Relaxed structures from a DFT study of these cases:
- the reaction Cu* + CNCH3(g) → Cu(CNCH3)* at a top Cu atom (originally bonded to 3 Cl) on CuCl(110)
- the reaction Cu(CNCH3)* + Cl* → Cu vacancy + CuCl(CNCH3)(g) at a top Cu atom (originally bonded to 3 Cl) on CuCl(110)
- the reaction Cu* + Cl* → Cu vacancy + CuCl(g) at a top Cu atom (originally bonded to 3 Cl) on CuCl(110)
- the reaction Cu* + Cl* + CNCH3(g) → Cu vacancy + CuCl(CNCH3)(g) at a top Cu atom (originally bonded to 3 Cl) on CuCl(110)
- the vacancy left by removing a top Cu atom (originally bonded to 3 Cl) and 1 Cl on CuCl(110)
- the etch reaction CuCl(s) + CNCH3(g) → CuCl(CNCH3)(g) of bulk CuCl (F-43m)
- a top Cu atom (originally bonded to 3 Cl) carrying 1 CNCH3 on CuCl(110)

They can include metastable forms and reference structures, such as a clean host or a free molecule. Learned potentials proposed many of the starting structures, and made any amorphous part.

A slab (39 Cl and 39 Cu atoms), relaxed in r2SCAN+rVV10 with the first 32 atoms held:
78
Lattice="13.0353 0 0 -4.3451 12.2898 0 0 0 27.5" pbc="T T F"
Cl 12.092 0.632 6
Cl 7.573 3.756 6.148
Cl -0.889 9.803 6.06
Cl 0.627 3.82 6.333
Cl 3.107 6.953 6.313
Cl 5.099 0.715 6.448
Cl 9.608 7.147 6.45
Cl 5.309 10.296 6.463
Cu 8.016 5.711 7.099
Cu 1.366 5.764 7.077
Cu 10.294 0.225 7.222
Cu 11.758 2.483 7.181
Cu 5.871 2.699 7.224
Cu 3.611 8.974 7.188
Cu -2.691 9.455 7.328
Cu -1.094 11.67 7.266
Cu 2.145 3.43 7.918
Cu 6.045 8.844 7.964
Cu 6.531 0.424 8.143
Cu -1.965 7.074 8.071
Cl 1.945 0.923 8.221
Cl 4.275 4.064 8.2
Cu 4.342 6.754 8.201
Cu 12.612 0.35 8.257
Cu 8.169 3.28 8.26
Cl 10.572 4.003 8.264
Cu -0.366 9.421 8.283
Cl 8.449 10.142 8.255
Cl 1.986 10.181 8.281
Cl 8.697 0.835 8.622
Cl 6.624 6.789 8.587
Cl 0.17 7.002 8.607
Cu 11.89 2.85 9.713
Cu 5.428 2.916 9.801
Cu 3.277 9.061 9.764
Cu -3.043 9.567 9.825
Cu -1.453 11.866 9.781
Cl 5.251 0.672 10.132
Cl 0.997 3.799 10.121
Cl 9.819 7.007 10.127
Cl 5.437 9.935 10.111
Cl 7.499 3.842 10.342
Cl 3.283 6.829 10.26
Cl 11.911 0.663 10.376
Cl -0.892 9.799 10.514
Cu 1.137 6.09 10.665
Cu 7.804 6.139 10.746
Cu 5.369 12.144 10.704
Cl 2.329 0.574 11.897
Cl 10.846 3.746 11.904
Cl 4.188 3.76 11.889
Cu 0.979 8.344 11.95
Cl 8.69 9.907 11.915
Cl 2.338 10.034 11.942
Cu 1.795 2.762 12.14
Cu 10.064 5.922 12.136
Cu 5.951 0.402 12.198
Cl 8.462 0.94 12.232
Cl 6.242 7.009 12.171
Cu 6.334 9.634 12.164
Cl -0.411 6.719 12.292
Cu 4.063 5.923 12.448
Cu 0.261 0.605 12.53
Cu 8.679 3.528 12.465
Cu 9.14 8.128 13.021
Cu 1.632 6.142 13.201
Cu 5.447 11.766 13.244
Cu 5.394 2.577 13.33
Cu -0.55 2.851 13.288
Cu 7.842 5.902 13.314
Cu 4.033 9.53 13.264
Cl 11.693 0.833 13.991
Cl 1.216 4.001 13.969
Cl 7.229 3.863 14.114
Cl 3.326 7.291 14.067
Cl 5.458 0.614 14.299
Cl 9.766 6.616 14.395
Cl 5.877 9.904 14.41

A slab (39 Cl and 39 Cu atoms), relaxed in r2SCAN+rVV10 with the first 32 atoms held:
78
Lattice="13.0353 0 0 -4.3451 12.2898 0 0 0 27.5" pbc="T T F"
Cl 12.092 0.632 6
Cl 7.573 3.756 6.148
Cl -0.889 9.803 6.06
Cl 0.627 3.82 6.333
Cl 3.107 6.953 6.313
Cl 5.099 0.715 6.448
Cl 9.608 7.147 6.45
Cl 5.309 10.296 6.463
Cu 8.016 5.711 7.099
Cu 1.366 5.764 7.077
Cu 10.294 0.225 7.222
Cu 11.758 2.483 7.181
Cu 5.871 2.699 7.224
Cu 3.611 8.974 7.188
Cu -2.691 9.455 7.328
Cu -1.094 11.67 7.266
Cu 2.145 3.43 7.918
Cu 6.045 8.844 7.964
Cu 6.531 0.424 8.143
Cu -1.965 7.074 8.071
Cl 1.945 0.923 8.221
Cl 4.275 4.064 8.2
Cu 4.342 6.754 8.201
Cu 12.612 0.35 8.257
Cu 8.169 3.28 8.26
Cl 10.572 4.003 8.264
Cu -0.366 9.421 8.283
Cl 8.449 10.142 8.255
Cl 1.986 10.181 8.281
Cl 8.697 0.835 8.622
Cl 6.624 6.789 8.587
Cl 0.17 7.002 8.607
Cu 5.121 2.617 9.663
Cu 11.813 2.838 9.723
Cu 3.277 9.009 9.73
Cu -3.2 9.319 9.869
Cu 3.276 0.348 9.969
Cl 0.977 3.747 10.023
Cl 5.416 9.951 10.128
Cl 9.815 7.003 10.202
Cl 7.534 3.774 10.338
Cl 3.277 6.792 10.256
Cl -1.095 10.127 10.325
Cl 5.522 0.57 10.357
Cl 11.844 0.681 10.368
Cu 5.287 12.154 10.721
Cu 1.18 5.889 10.755
Cu 7.857 5.978 10.85
Cl 4.406 3.6 11.885
Cl 2.085 9.711 11.874
Cl 8.626 10.111 11.924
Cl 2.221 1.016 11.959
Cl 11.016 3.854 11.951
Cu 3.189 11.559 12.06
Cu 1.738 3.395 12.157
Cl -0.231 6.982 12.185
Cl 6.404 7.194 12.179
Cu 6.3 9.647 12.213
Cu 3.579 5.577 12.331
Cu 10.458 6.107 12.298
Cl 8.574 1.152 12.357
Cu 8.809 4.008 12.378
Cu -0.403 9.305 12.37
Cu 0.215 0.288 12.459
Cu 6.096 4.915 12.593
Cu 3.838 9.319 13.208
Cu -0.598 2.597 13.299
Cu 1.308 5.755 13.317
Cu -2.78 9.605 13.322
Cu 5.419 11.745 13.281
Cu 8.143 6.181 13.432
Cl 3.15 7.054 13.93
Cl 11.713 0.609 14.04
Cl 9.866 7.348 14.115
Cl 7.49 4.096 14.215
Cl -0.947 10.295 14.249
Cl 1.051 3.765 14.285
Cl 5.615 9.813 14.416
